Relaxed structures: F-43m SiC(110) on R-3c NdAlO3(10-14)

3 cells of SiC(110) on 1 of NdAlO3(10-14), with [1-1-2] along [1-210]; the film is strained by −0.2% and −0.6% in the plane and +0.2% along its normal. The learned potential PET-MAD placed the film on the substrate, for up to three pairs of terminations. DFT then relaxed up to 6 Å on each side of the interface, with the rest of the substrate held and the rest of the film rigid, and the same atoms of each slab alone.

The interface (14 Al, 36 C, 14 Nd, 42 O and 36 Si atoms), relaxed in r2SCAN+rVV10:
142
Lattice="5.3164 0 0 0 7.4902 0 0 0 50.4" pbc="T T F"
O 1.67 3.624 7.073
O 3.642 7.37 7.075
O 0.041 1.733 8.042
Nd 2.65 1.732 8.036
Nd 2.665 5.48 8.035
O 5.276 5.481 8.04
Al 0.21 3.614 8.172
Al 5.105 7.358 8.173
O 3.891 3.571 9.202
O 1.423 7.316 9.206
O 1.191 3.666 9.682
O 4.122 7.412 9.683
Nd 0.009 1.739 10.794
O 2.555 1.747 10.779
Al 2.665 3.62 10.781
O 2.762 5.492 10.779
Nd 5.306 5.484 10.794
Al 2.65 7.365 10.783
O 4.111 3.519 11.993
O 1.205 7.264 11.994
O 1.453 3.739 12.274
O 3.863 7.484 12.273
O 0.251 1.759 13.469
Nd 2.658 1.759 13.469
Al 0 3.631 13.469
Nd 2.658 5.504 13.469
O 5.066 5.504 13.469
Al 0 7.376 13.469
O 3.862 3.468 14.664
O 1.454 7.213 14.664
O 4.113 0.079 14.913
O 1.204 3.824 14.913
Nd 0 1.787 16.107
O 2.408 1.787 16.107
Al 2.658 3.66 16.107
Nd 0 5.532 16.107
O 2.909 5.532 16.107
Al 2.658 7.405 16.107
O 4.113 3.496 17.302
O 1.204 7.241 17.302
O 3.862 0.107 17.551
O 1.454 3.852 17.551
O 0.251 1.816 18.745
Nd 2.658 1.816 18.745
Al 0 3.688 18.745
Nd 2.658 5.561 18.745
O 5.066 5.561 18.745
Al 0 7.433 18.745
O 3.849 3.503 19.93
O 1.47 7.351 19.925
O 4.131 0.137 20.229
O 1.181 3.794 20.244
O 2.831 5.577 21.203
Nd 0.007 1.906 21.354
Al 2.68 3.762 21.422
Nd 5.283 5.58 21.372
Al 2.647 7.397 21.392
O 2.517 1.828 21.502
O 4.17 3.819 22.557
O 1.197 7.162 22.602
O 3.891 7.334 22.949
O 1.475 3.939 23
O 0.098 1.834 23.683
Nd 2.772 1.846 23.889
Al 0.086 0.059 24.103
Nd 2.66 5.643 24.097
Al 0.122 3.568 24.31
O 5.288 5.638 24.746
O 1.698 0.223 25.061
O 3.803 3.452 25.06
C 4.689 0.428 26.238
C 1.259 2.932 26.167
Si 1.097 1.053 26.421
Si 4.693 6.086 26.405
Si 2.956 3.665 26.493
C 2.998 5.457 26.483
Si 3.832 1.051 27.796
Si 0.346 3.546 27.794
C 0.343 5.417 27.841
C 2.058 0.465 27.888
C 3.892 2.915 27.88
Si 2.087 6.085 27.897
C 4.732 0.434 29.37
Si 1.187 1.072 29.417
C 1.21 2.944 29.377
Si 2.989 3.559 29.418
C 2.972 5.438 29.433
Si 4.744 6.048 29.399
C 2.08 0.444 30.947
Si 3.858 1.056 30.93
C 3.865 2.932 30.948
Si 0.321 3.562 30.932
C 0.317 5.435 30.941
Si 2.089 6.057 30.954
C 4.744 0.441 32.484
Si 1.201 1.062 32.484
C 1.2 2.938 32.484
Si 2.973 3.559 32.484
C 2.972 5.435 32.484
Si 4.745 6.056 32.484
C 2.086 0.441 34.026
Si 3.859 1.062 34.026
C 3.858 2.938 34.026
Si 0.315 3.559 34.026
C 0.314 5.435 34.026
Si 2.087 6.056 34.026
C 4.744 0.441 35.568
Si 1.201 1.062 35.568
C 1.2 2.938 35.568
Si 2.973 3.559 35.568
C 2.972 5.435 35.568
Si 4.745 6.056 35.568
C 2.086 0.441 37.109
Si 3.859 1.062 37.109
C 3.858 2.938 37.109
Si 0.315 3.559 37.109
C 0.314 5.435 37.109
Si 2.087 6.056 37.109
C 4.748 0.441 38.645
Si 1.204 1.063 38.65
C 1.204 2.938 38.645
Si 2.976 3.559 38.65
C 2.976 5.434 38.645
Si 4.748 6.056 38.65
C 2.083 0.444 40.194
Si 3.858 1.064 40.167
C 3.856 2.941 40.194
Si 0.313 3.561 40.167
C 0.311 5.438 40.194
Si 2.086 6.058 40.167
C 4.764 0.427 41.736
C 1.22 2.923 41.736
C 2.992 5.42 41.736
Si 1.202 1.062 41.774
Si 2.974 3.559 41.774
Si 4.746 6.056 41.774
Si 3.675 1.19 43.013
Si 0.131 3.687 43.013
Si 1.903 6.183 43.013
C 2.112 0.421 43.254
C 3.885 2.918 43.254
C 0.34 5.414 43.254

The strained slab of F-43m SiC(110) alone (36 C and 36 Si atoms), relaxed in r2SCAN+rVV10:
72
Lattice="5.3164 0 0 0 7.4902 0 0 0 30.24" pbc="T T F"
C 4.743 0.431 6.647
C 1.199 2.927 6.647
C 2.971 5.424 6.647
Si 1.01 1.185 6.879
Si 2.782 3.682 6.88
Si 4.554 6.178 6.879
Si 3.838 1.065 8.13
Si 0.294 3.562 8.13
Si 2.067 6.059 8.13
C 2.083 0.431 8.172
C 3.856 2.928 8.172
C 0.311 5.425 8.171
C 4.713 0.451 9.722
Si 1.171 1.072 9.739
C 1.168 2.948 9.722
Si 2.944 3.568 9.738
C 2.941 5.444 9.722
Si 4.716 6.065 9.738
C 2.064 0.444 11.267
Si 3.838 1.065 11.262
C 3.837 2.94 11.267
Si 0.294 3.563 11.263
C 0.293 5.438 11.267
Si 2.066 6.059 11.262
C 4.72 0.446 12.807
Si 1.177 1.067 12.807
C 1.176 2.943 12.807
Si 2.949 3.564 12.807
C 2.948 5.44 12.807
Si 4.721 6.061 12.807
C 2.062 0.446 14.349
Si 3.835 1.067 14.349
C 3.834 2.943 14.349
Si 0.291 3.564 14.349
C 0.29 5.44 14.349
Si 2.063 6.061 14.349
C 4.72 0.446 15.891
Si 1.177 1.067 15.891
C 1.176 2.943 15.891
Si 2.949 3.564 15.891
C 2.948 5.44 15.891
Si 4.721 6.061 15.891
C 2.062 0.446 17.432
Si 3.835 1.067 17.433
C 3.834 2.943 17.432
Si 0.291 3.564 17.433
C 0.29 5.44 17.432
Si 2.063 6.061 17.433
C 4.724 0.446 18.968
Si 1.18 1.068 18.973
C 1.18 2.943 18.968
Si 2.952 3.565 18.973
C 2.952 5.439 18.968
Si 4.724 6.061 18.973
C 2.059 0.449 20.517
Si 3.833 1.069 20.49
C 3.831 2.946 20.517
Si 0.289 3.566 20.49
C 0.287 5.443 20.517
Si 2.061 6.063 20.49
C 4.74 0.432 22.059
Si 1.177 1.067 22.097
C 1.196 2.928 22.059
Si 2.95 3.564 22.097
C 2.968 5.425 22.059
Si 4.722 6.061 22.097
Si 3.651 1.195 23.336
Si 0.106 3.692 23.336
Si 1.879 6.188 23.336
C 2.088 0.426 23.577
C 3.861 2.923 23.577
C 0.316 5.42 23.577
